Relaxed crystal structures

NiGe64 (R-3m), relaxed in r2SCAN:
{"group": "R-3m", "cell": {"a": 16.068, "c": 19.728}, "sites": [["Ni", "3a", 0, 0, 0], ["Ge", "6c", 0, 0, 0.1866], ["Ge", "6c", 0, 0, 0.3117], ["Ge", "18h", 0.0832, 0.9168, 0.354], ["Ge", "18h", 0.0832, 0.9168, 0.4788], ["Ge", "18h", 0.0838, 0.9162, 0.8534], ["Ge", "18h", 0.0851, 0.9149, 0.9778], ["Ge", "18h", 0.1665, 0.8335, 0.1475], ["Ge", "18h", 0.1663, 0.8337, 0.6438], ["Ge", "36i", 0.0003, 0.2503, 0.687], ["Ge", "36i", 0.0005, 0.2505, 0.8116]]}

NiAl32Sb32 (P-43m), relaxed in r2SCAN:
{"group": "P-43m", "cell": {"a": 12.35}, "sites": [["Ni", "1a", 0, 0, 0], ["Al", "4e", 0.1226, 0.1226, 0.1226], ["Al", "4e", 0.6246, 0.6246, 0.6246], ["Al", "12i", 0.3745, 0.3745, 0.1251], ["Al", "12i", 0.1255, 0.1255, 0.625], ["Sb", "6f", 0.2504, 0, 0], ["Sb", "6g", 0.2497, 0.5, 0.5], ["Sb", "12h", 0.25, 0.5, 0], ["Sb", "4e", 0.2484, 0.2484, 0.2484], ["Sb", "4e", 0.7496, 0.7496, 0.7496]]}

NiB32As32 (P-43m), relaxed in r2SCAN:
{"group": "P-43m", "cell": {"a": 9.597}, "sites": [["Ni", "1a", 0, 0, 0], ["B", "4e", 0.1276, 0.1276, 0.1276], ["B", "4e", 0.6249, 0.6249, 0.6249], ["B", "12i", 0.3752, 0.3752, 0.125], ["B", "12i", 0.1261, 0.1261, 0.6234], ["As", "6f", 0.2565, 0, 0], ["As", "6g", 0.25, 0.5, 0.5], ["As", "12h", 0.2509, 0.5, 0], ["As", "4e", 0.2507, 0.2507, 0.2507], ["As", "4e", 0.7499, 0.7499, 0.7499]]}

NiB32As32 (P-43m), relaxed in r2SCANh:
{"group": "P-43m", "cell": {"a": 9.576}, "sites": [["Ni", "1a", 0, 0, 0], ["B", "4e", 0.1276, 0.1276, 0.1276], ["B", "4e", 0.6249, 0.6249, 0.6249], ["B", "12i", 0.3752, 0.3752, 0.125], ["B", "12i", 0.1261, 0.1261, 0.6234], ["As", "6f", 0.2564, 0, 0], ["As", "6g", 0.25, 0.5, 0.5], ["As", "12h", 0.2508, 0.5, 0], ["As", "4e", 0.2507, 0.2507, 0.2507], ["As", "4e", 0.7499, 0.7499, 0.7499]]}

NiB48As8 (Cm), relaxed in r2SCAN:
{"group": "Cm", "cell": {"a": 10.696, "b": 12.29, "c": 8.152, "beta": 102.56}, "sites": [["Ni", "2a", 0.8072, 0, 0.6382], ["As", "2a", 0.3946, 0, 0.3939], ["As", "2a", 0.59, 0, 0.6007], ["As", "2a", 0.9041, 0, 0.396], ["As", "2a", 0.1024, 0, 0.6004], ["As", "4b", 0.6504, 0.2496, 0.8987], ["As", "4b", 0.8502, 0.2499, 0.1005], ["B", "2a", 0.1711, 0, 0.016], ["B", "2a", 0.8309, 0, 0.9866], ["B", "2a", 0.0492, 0, 0.8231], ["B", "2a", 0.9547, 0, 0.1757], ["B", "4b", 0.093, 0.0778, 0.1687], ["B", "4b", 0.9117, 0.0843, 0.8333], ["B", "4b", 0.9348, 0.1131, 0.0472], ["B", "4b", 0.0671, 0.1132, 0.9523], ["B", "2a", 0.6693, 0, 0.0145], ["B", "2a", 0.3301, 0, 0.9857], ["B", "2a", 0.5444, 0, 0.8233], ["B", "2a", 0.4528, 0, 0.1772], ["B", "4b", 0.592, 0.0776, 0.1696], ["B", "4b", 0.4063, 0.0773, 0.8307], ["B", "4b", 0.4343, 0.113, 0.0472], ["B", "4b", 0.5648, 0.113, 0.9527], ["B", "4b", 0.4191, 0.2494, 0.5129], ["B", "4b", 0.0791, 0.25, 0.4841], ["B", "4b", 0.2962, 0.2499, 0.3204], ["B", "4b", 0.2023, 0.2491, 0.6764], ["B", "4b", 0.344, 0.3236, 0.6702], ["B", "4b", 0.3415, 0.1708, 0.6685], ["B", "4b", 0.1571, 0.3275, 0.3295], ["B", "4b", 0.1568, 0.1729, 0.3289], ["B", "4b", 0.1822, 0.3628, 0.5466], ["B", "4b", 0.1842, 0.1371, 0.5454], ["B", "4b", 0.3155, 0.3628, 0.451], ["B", "4b", 0.314, 0.1372, 0.4509]]}

NiOs15As32 (C2/m), relaxed in r2SCAN:
{"group": "C2/m", "cell": {"a": 10.799, "b": 12.216, "c": 12.386, "beta": 89.99}, "sites": [["Ni", "2a", 0, 0, 0], ["Os", "2b", 0, 0.5, 0], ["Os", "2c", 0, 0, 0.5], ["Os", "2d", 0, 0.5, 0.5], ["Os", "4g", 0, 0.2586, 0], ["Os", "4h", 0, 0.2508, 0.5], ["Os", "8j", 0.2477, 0.1244, 0.2488], ["Os", "8j", 0.2531, 0.376, 0.2493], ["As", "4i", 0.0848, 0, 0.1827], ["As", "4i", 0.5869, 0, 0.1823], ["As", "4i", 0.0851, 0, 0.6832], ["As", "4i", 0.5859, 0, 0.6839], ["As", "8j", 0.0857, 0.2527, 0.1822], ["As", "8j", 0.0855, 0.251, 0.6836], ["As", "8j", 0.164, 0.1254, 0.433], ["As", "8j", 0.165, 0.375, 0.4328], ["As", "8j", 0.1578, 0.1233, 0.9348], ["As", "8j", 0.167, 0.3771, 0.9341]]}

Be32NiTe32 (R3m), relaxed in r2SCAN:
{"group": "R3m", "cell": {"a": 16.008, "c": 19.662}, "sites": [["Ni", "3a", 0, 0, 0.0166], ["Be", "3a", 0, 0, 0.1875], ["Be", "3a", 0, 0, 0.6873], ["Be", "9b", 0.0833, 0.9167, 0.3542], ["Be", "9b", 0.0837, 0.9163, 0.8516], ["Be", "9b", 0.9168, 0.0832, 0.5211], ["Be", "9b", 0.9177, 0.0823, 0.021], ["Be", "9b", 0.8336, 0.1664, 0.8538], ["Be", "9b", 0.8345, 0.1655, 0.3561], ["Be", "18c", 0.0004, 0.2506, 0.6868], ["Be", "18c", -0.0005, 0.7497, 0.1878], ["Te", "3a", 0, 0, 0.8121], ["Te", "3a", 0, 0, 0.3126], ["Te", "9b", 0.9167, 0.0833, 0.6457], ["Te", "9b", 0.9166, 0.0834, 0.1463], ["Te", "9b", 0.0834, 0.9166, 0.4791], ["Te", "9b", 0.0859, 0.9141, 0.9758], ["Te", "9b", 0.1666, 0.8334, 0.1467], ["Te", "9b", 0.1674, 0.8326, 0.6453], ["Te", "18c", 0, 0.7503, 0.3125], ["Te", "18c", -0.0001, 0.2504, 0.8114]]}

NiBe16Si16As32 (P2), relaxed in r2SCAN:
{"group": "P2", "cell": {"a": 10.669, "b": 10.703, "c": 10.648, "beta": 89.89}, "sites": [["Ni", "1a", 0, 0.0183, 0], ["Be", "2e", 0.1282, 0.1294, 0.1272], ["Be", "2e", 0.1264, 0.6216, 0.1265], ["Be", "2e", 0.6256, 0.1251, 0.1255], ["Be", "2e", 0.6253, 0.6261, 0.1252], ["Be", "2e", 0.1248, 0.3753, 0.3763], ["Be", "2e", 0.1268, 0.8745, 0.3747], ["Be", "2e", 0.6252, 0.3752, 0.3751], ["Be", "2e", 0.6256, 0.875, 0.3749], ["Si", "2e", 0.3763, 0.375, 0.1248], ["Si", "2e", 0.3752, 0.8746, 0.1259], ["Si", "2e", 0.8736, 0.3767, 0.1265], ["Si", "2e", 0.8791, 0.8728, 0.121], ["Si", "2e", 0.3756, 0.125, 0.3752], ["Si", "2e", 0.3755, 0.6247, 0.3752], ["Si", "2e", 0.8753, 0.1247, 0.3746], ["Si", "2e", 0.8748, 0.6265, 0.3751], ["As", "1a", 0, 0.2472, 0], ["As", "1a", 0, 0.7319, 0], ["As", "1c", 0.5, 0.2403, 0], ["As", "1c", 0.5, 0.7418, 0], ["As", "2e", 0.2502, 0.0075, 0.0002], ["As", "2e", 0.2515, 0.5081, -0.0001], ["As", "1b", 0, 0.2578, 0.5], ["As", "1b", 0, 0.7599, 0.5], ["As", "1d", 0.5, 0.2586, 0.5], ["As", "1d", 0.5, 0.7584, 0.5], ["As", "2e", 0.2502, 0.9918, 0.5001], ["As", "2e", 0.2498, 0.4922, 0.5004], ["As", "2e", 0.0098, -0.0002, 0.2497], ["As", "2e", 0.008, 0.4997, 0.2518], ["As", "2e", 0.5089, -0.0003, 0.2502], ["As", "2e", 0.5093, 0.5002, 0.2499], ["As", "2e", 0.2427, 0.2517, 0.2513], ["As", "2e", 0.242, 0.7489, 0.2501], ["As", "2e", 0.7416, 0.2497, 0.2503], ["As", "2e", 0.7425, 0.7513, 0.2492]]}

NiGa32As32 (R3m), relaxed in r2SCAN:
{"group": "R3m", "cell": {"a": 16.04, "c": 19.701}, "sites": [["Ni", "3a", 0, 0, -0.007], ["Ga", "3a", 0, 0, 0.1866], ["Ga", "3a", 0, 0, 0.6879], ["Ga", "9b", 0.0832, 0.9168, 0.354], ["Ga", "9b", 0.0838, 0.9162, 0.8528], ["Ga", "9b", 0.9169, 0.0831, 0.5212], ["Ga", "9b", 0.9153, 0.0847, 0.0221], ["Ga", "9b", 0.8335, 0.1665, 0.8533], ["Ga", "9b", 0.834, 0.166, 0.3568], ["Ga", "18c", 0.0001, 0.2502, 0.687], ["Ga", "18c", -0.0008, 0.7493, 0.1883], ["As", "3a", 0, 0, 0.8127], ["As", "3a", 0, 0, 0.3119], ["As", "9b", 0.9167, 0.0833, 0.6458], ["As", "9b", 0.9162, 0.0838, 0.1466], ["As", "9b", 0.0833, 0.9167, 0.4789], ["As", "9b", 0.0853, 0.9147, 0.977], ["As", "9b", 0.1664, 0.8336, 0.1476], ["As", "9b", 0.1666, 0.8334, 0.6449], ["As", "18c", -0.0004, 0.7498, 0.313], ["As", "18c", -0.0001, 0.2503, 0.8116]]}

NiSi4B28As30 (R3m), relaxed in r2SCAN:
{"group": "R3m", "cell": {"a": 13.654, "c": 16.52}, "sites": [["Ni", "3a", 0, 0, 0.2424], ["B", "3a", 0, 0, 0.6893], ["Si", "9b", 0.0708, 0.9292, 0.3371], ["B", "9b", 0.0812, 0.9188, 0.8539], ["B", "9b", 0.9161, 0.0839, 0.522], ["B", "9b", 0.9179, 0.0821, 0.0244], ["B", "9b", 0.8341, 0.1659, 0.8524], ["B", "9b", 0.8299, 0.1701, 0.3539], ["B", "18c", 0.0012, 0.2483, 0.6873], ["B", "18c", -0.0022, 0.7451, 0.1852], ["Si", "3a", 0, 0, 0.8123], ["As", "9b", 0.9173, 0.0827, 0.6462], ["As", "9b", 0.9164, 0.0836, 0.1521], ["As", "9b", 0.0818, 0.9182, 0.4817], ["As", "9b", 0.0814, 0.9186, 0.9798], ["As", "9b", 0.1664, 0.8336, 0.1459], ["As", "9b", 0.167, 0.833, 0.6463], ["As", "18c", -0.0064, 0.7368, 0.3089], ["As", "18c", -0.0001, 0.2472, 0.8117]]}

NiSi4B28As30 (Cm), relaxed in r2SCAN:
{"group": "Cm", "cell": {"a": 13.54, "b": 13.651, "c": 9.619, "beta": 90.7}, "sites": [["Ni", "2a", 0.0544, 0, 0.0545], ["Si", "2a", 0.2215, 0, 0.0083], ["Si", "4b", 0.1115, 0.1044, 0.2205], ["Si", "2a", 0.8811, 0, 0.1336], ["As", "4b", 0.0059, 0.1245, 0.8837], ["B", "2a", 0.5003, 0, -0.0021], ["B", "2a", 0.7586, 0, 0.0031], ["B", "4b", -0.0011, 0.2538, -0.004], ["B", "4b", 0.2515, 0.2545, -0.0032], ["B", "2a", -0.0038, 0, 0.5065], ["B", "2a", 0.2504, 0, 0.5016], ["B", "2a", 0.4999, 0, 0.4995], ["B", "2a", 0.7502, 0, 0.5013], ["B", "4b", -0.0009, 0.252, 0.5018], ["B", "4b", 0.248, 0.2506, 0.4986], ["B", "4b", 0.3762, 0.1253, 0.2501], ["B", "4b", 0.6246, 0.123, 0.2509], ["B", "4b", 0.8717, 0.1238, 0.2505], ["B", "4b", 0.1239, 0.1282, 0.7466], ["B", "4b", 0.3762, 0.1251, 0.747], ["B", "4b", 0.6264, 0.1242, 0.7499], ["B", "4b", 0.8781, 0.1238, 0.7554], ["As", "2a", 0.377, 0, 0.1297], ["As", "2a", 0.6279, 0, 0.1239], ["As", "4b", 0.1247, 0.259, 0.1156], ["As", "4b", 0.3754, 0.2506, 0.1257], ["As", "2a", 0.1246, 0, 0.6261], ["As", "2a", 0.3752, 0, 0.6248], ["As", "2a", 0.6254, 0, 0.6249], ["As", "2a", 0.8747, 0, 0.6312], ["As", "4b", 0.1243, 0.2515, 0.6237], ["As", "4b", 0.3755, 0.2503, 0.6259], ["As", "4b", 0.9892, 0.1258, 0.3853], ["As", "4b", 0.2526, 0.1222, 0.3746], ["As", "4b", 0.5003, 0.125, 0.375], ["As", "4b", 0.7491, 0.1248, 0.375], ["As", "4b", 0.2504, 0.1343, 0.8649], ["As", "4b", 0.5001, 0.1236, 0.8726], ["As", "4b", 0.7527, 0.1217, 0.8757]]}

NiGeSi3B28As30 (Cm), relaxed in r2SCAN:
{"group": "Cm", "cell": {"a": 13.553, "b": 13.664, "c": 9.623, "beta": 90.69}, "sites": [["Ni", "2a", 0.057, 0, 0.054], ["Si", "2a", 0.2222, 0, 0.0075], ["Si", "4b", 0.112, 0.1046, 0.2207], ["Ge", "2a", 0.8803, 0, 0.1329], ["As", "4b", 0.0062, 0.1244, 0.8839], ["B", "2a", 0.4999, 0, -0.0022], ["B", "2a", 0.7555, 0, 0.0003], ["B", "4b", -0.001, 0.2538, -0.0039], ["B", "4b", 0.2515, 0.2545, -0.0033], ["B", "2a", -0.0039, 0, 0.5063], ["B", "2a", 0.2504, 0, 0.5017], ["B", "2a", 0.4999, 0, 0.4994], ["B", "2a", 0.7503, 0, 0.5013], ["B", "4b", -0.0007, 0.2521, 0.5018], ["B", "4b", 0.248, 0.2505, 0.499], ["B", "4b", 0.3762, 0.125, 0.2501], ["B", "4b", 0.6246, 0.123, 0.2508], ["B", "4b", 0.8716, 0.1264, 0.2525], ["B", "4b", 0.1239, 0.1283, 0.7466], ["B", "4b", 0.3763, 0.1252, 0.7468], ["B", "4b", 0.6262, 0.1244, 0.7495], ["B", "4b", 0.8782, 0.1237, 0.7555], ["As", "2a", 0.3769, 0, 0.1297], ["As", "2a", 0.6272, 0, 0.1236], ["As", "4b", 0.1247, 0.259, 0.1157], ["As", "4b", 0.3754, 0.2499, 0.1259], ["As", "2a", 0.1246, 0, 0.626], ["As", "2a", 0.3753, 0, 0.6248], ["As", "2a", 0.6254, 0, 0.6247], ["As", "2a", 0.8748, 0, 0.6312], ["As", "4b", 0.1243, 0.2515, 0.6237], ["As", "4b", 0.3756, 0.2504, 0.6259], ["As", "4b", 0.9895, 0.1261, 0.3854], ["As", "4b", 0.2526, 0.1222, 0.3749], ["As", "4b", 0.5003, 0.125, 0.3749], ["As", "4b", 0.7489, 0.125, 0.3754], ["As", "4b", 0.2506, 0.1345, 0.8645], ["As", "4b", 0.5, 0.1237, 0.8725], ["As", "4b", 0.7523, 0.1219, 0.8749]]}

NiSi2B29As31 (Cm), relaxed in r2SCAN:
{"group": "Cm", "cell": {"a": 13.508, "b": 13.602, "c": 9.585, "beta": 90.68}, "sites": [["Ni", "2a", 0.0626, 0, 0.0533], ["B", "2a", 0.235, 0, -0.0021], ["Si", "4b", 0.1161, 0.1038, 0.2178], ["As", "2a", 0.8832, 0, 0.13], ["As", "4b", 0.0075, 0.1244, 0.8827], ["B", "2a", 0.4973, 0, -0.0015], ["B", "2a", 0.7547, 0, 0.0023], ["B", "4b", -0.0008, 0.2535, -0.0042], ["B", "4b", 0.251, 0.2516, -0.0032], ["B", "2a", -0.0035, 0, 0.5058], ["B", "2a", 0.2506, 0, 0.5022], ["B", "2a", 0.4994, 0, 0.5], ["B", "2a", 0.7501, 0, 0.5023], ["B", "4b", -0.0011, 0.2521, 0.5017], ["B", "4b", 0.2484, 0.2506, 0.4992], ["B", "4b", 0.375, 0.1242, 0.248], ["B", "4b", 0.6241, 0.1231, 0.2514], ["B", "4b", 0.871, 0.1249, 0.2521], ["B", "4b", 0.1252, 0.1272, 0.7478], ["B", "4b", 0.3741, 0.1242, 0.7502], ["B", "4b", 0.6259, 0.1243, 0.7503], ["B", "4b", 0.8787, 0.1237, 0.7559], ["As", "2a", 0.3681, 0, 0.1222], ["As", "2a", 0.6251, 0, 0.1248], ["As", "4b", 0.1248, 0.2591, 0.1159], ["As", "4b", 0.3751, 0.2501, 0.1249], ["As", "2a", 0.1247, 0, 0.6261], ["As", "2a", 0.375, 0, 0.6262], ["As", "2a", 0.6251, 0, 0.6253], ["As", "2a", 0.875, 0, 0.6313], ["As", "4b", 0.125, 0.2509, 0.6246], ["As", "4b", 0.3748, 0.2499, 0.6278], ["As", "4b", 0.991, 0.1251, 0.3833], ["As", "4b", 0.2531, 0.1224, 0.3754], ["As", "4b", 0.4993, 0.1244, 0.3743], ["As", "4b", 0.7483, 0.1246, 0.3761], ["As", "4b", 0.2484, 0.125, 0.8743], ["As", "4b", 0.4993, 0.1234, 0.8731], ["As", "4b", 0.7526, 0.1237, 0.8753]]}

NiBe16Si16As32 (P1), relaxed in r2SCAN:
{"group": "P1", "cell": {"a": 10.68, "b": 10.702, "c": 10.661, "alpha": 90.06, "beta": 89.99, "gamma": 89.94}, "sites": [["Ni", "1a", 0.0373, 0.0363, 0.9605], ["Be", "1a", 0.127, 0.1282, 0.1273], ["Be", "1a", 0.8708, 0.1276, 0.8736], ["Be", "1a", 0.125, 0.6222, 0.1266], ["Be", "1a", 0.8739, 0.6227, 0.8749], ["Be", "1a", 0.6245, 0.1244, 0.1256], ["Be", "1a", 0.3767, 0.1262, 0.8739], ["Be", "1a", 0.625, 0.6262, 0.1252], ["Be", "1a", 0.3756, 0.6257, 0.875], ["Be", "1a", 0.125, 0.375, 0.375], ["Be", "1a", 0.8757, 0.3756, 0.6238], ["Be", "1a", 0.1251, 0.8752, 0.3754], ["Be", "1a", 0.8713, 0.8734, 0.6253], ["Be", "1a", 0.6247, 0.3754, 0.3755], ["Be", "1a", 0.3744, 0.375, 0.6253], ["Be", "1a", 0.6255, 0.8749, 0.3747], ["Be", "1a", 0.3752, 0.8759, 0.6242], ["Si", "1a", 0.3761, 0.3754, 0.1243], ["Si", "1a", 0.6249, 0.3752, 0.8751], ["Si", "1a", 0.3739, 0.8741, 0.1275], ["Si", "1a", 0.6238, 0.875, 0.8754], ["Si", "1a", 0.8721, 0.3762, 0.1278], ["Si", "1a", 0.1266, 0.378, 0.8733], ["Si", "1a", 0.8779, 0.8744, 0.1223], ["Si", "1a", 0.1243, 0.8686, 0.8759], ["Si", "1a", 0.3756, 0.1251, 0.3748], ["Si", "1a", 0.625, 0.1253, 0.6246], ["Si", "1a", 0.375, 0.6246, 0.3754], ["Si", "1a", 0.6243, 0.6247, 0.6251], ["Si", "1a", 0.8751, 0.1245, 0.3755], ["Si", "1a", 0.1248, 0.1257, 0.6242], ["Si", "1a", 0.8747, 0.6263, 0.3751], ["Si", "1a", 0.1251, 0.6261, 0.6239], ["As", "1a", 0.9998, 0.2501, -0.0002], ["As", "1a", 0, 0.7346, 0.0005], ["As", "1a", 0.5009, 0.2415, -0.0003], ["As", "1a", 0.4993, 0.7422, 0.0008], ["As", "1a", 0.2556, 0.0076, -0.002], ["As", "1a", 0.7494, 0.0077, 0.0002], ["As", "1a", 0.2513, 0.5093, -0.0001], ["As", "1a", 0.7488, 0.5085, 0.0004], ["As", "1a", 0.0003, 0.2587, 0.499], ["As", "1a", -0.0008, 0.7597, 0.5003], ["As", "1a", 0.4997, 0.2587, 0.5003], ["As", "1a", 0.5001, 0.7583, 0.4998], ["As", "1a", 0.2502, 0.9926, 0.4994], ["As", "1a", 0.7493, 0.9917, 0.4998], ["As", "1a", 0.2498, 0.4916, 0.4998], ["As", "1a", 0.75, 0.4925, 0.4998], ["As", "1a", 0.0089, 0.0005, 0.2496], ["As", "1a", 0.9906, 0.9989, 0.7455], ["As", "1a", 0.0075, 0.4995, 0.2516], ["As", "1a", 0.9921, 0.5009, 0.7484], ["As", "1a", 0.5086, -0.0007, 0.2505], ["As", "1a", 0.492, 0.0005, 0.7494], ["As", "1a", 0.5088, 0.5005, 0.2499], ["As", "1a", 0.4912, 0.4998, 0.7501], ["As", "1a", 0.243, 0.2514, 0.25], ["As", "1a", 0.7584, 0.2515, 0.7487], ["As", "1a", 0.2406, 0.7488, 0.2511], ["As", "1a", 0.7571, 0.749, 0.7511], ["As", "1a", 0.7406, 0.249, 0.2511], ["As", "1a", 0.258, 0.2498, 0.7501], ["As", "1a", 0.7427, 0.7511, 0.2491], ["As", "1a", 0.2598, 0.7498, 0.7486]]}
